Relaxed crystal structures

NiGe2 (Cmcm), relaxed in r2SCAN:
{"group": "Cmcm", "cell": {"a": 3.888, "b": 13.217, "c": 4.146}, "sites": [["Ni", "4c", 0, 0.1553, 0.25], ["Ge", "4c", 0, 0.5526, 0.25], ["Ge", "4c", 0, 0.7635, 0.25]]}

NiGe2 (Cmcm), relaxed in r2SCAN:
{"group": "Cmcm", "cell": {"a": 4.058, "b": 14.014, "c": 3.778}, "sites": [["Ni", "4c", 0, 0.7407, 0.25], ["Ge", "4c", 0, 0.5527, 0.25], ["Ge", "4c", 0, 0.1582, 0.25]]}

ZnGe2 (Cmcm), relaxed in r2SCAN:
{"group": "Cmcm", "cell": {"a": 3.955, "b": 15.076, "c": 4.258}, "sites": [["Zn", "4c", 0, 0.7776, 0.25], ["Ge", "4c", 0, 0.5452, 0.25], ["Ge", "4c", 0, 0.1442, 0.25]]}

Ge2Sb (Cmcm), relaxed in r2SCAN:
{"group": "Cmcm", "cell": {"a": 3.785, "b": 21.384, "c": 4.079}, "sites": [["Sb", "4c", 0, 0.8194, 0.25], ["Ge", "4c", 0, 0.5323, 0.25], ["Ge", "4c", 0, 0.1027, 0.25]]}

RhGe2 (Cmcm), relaxed in r2SCAN:
{"group": "Cmcm", "cell": {"a": 3.191, "b": 19.229, "c": 3.212}, "sites": [["Rh", "4c", 0, 0.3514, 0.25], ["Ge", "4c", 0, 0.0624, 0.25], ["Ge", "4c", 0, 0.2069, 0.25]]}

TiGe2 (Cmcm), relaxed in LDA:
{"group": "Cmcm", "cell": {"a": 3.6, "b": 13.996, "c": 3.634}, "sites": [["Ti", "4c", 0, 0.105, 0.25], ["Ge", "4c", 0, 0.4375, 0.25], ["Ge", "4c", 0, 0.7498, 0.25]]}

AuGe2 (Cmcm), relaxed in r2SCAN:
{"group": "Cmcm", "cell": {"a": 3.949, "b": 16.672, "c": 3.948}, "sites": [["Au", "4c", 0, 0.7803, 0.25], ["Ge", "4c", 0, 0.5433, 0.25], ["Ge", "4c", 0, 0.1301, 0.25]]}

CuGe2 (Cmcm), relaxed in r2SCAN:
{"group": "Cmcm", "cell": {"a": 3.918, "b": 15.019, "c": 3.866}, "sites": [["Cu", "4c", 0, 0.7574, 0.25], ["Ge", "4c", 0, 0.5493, 0.25], ["Ge", "4c", 0, 0.1473, 0.25]]}
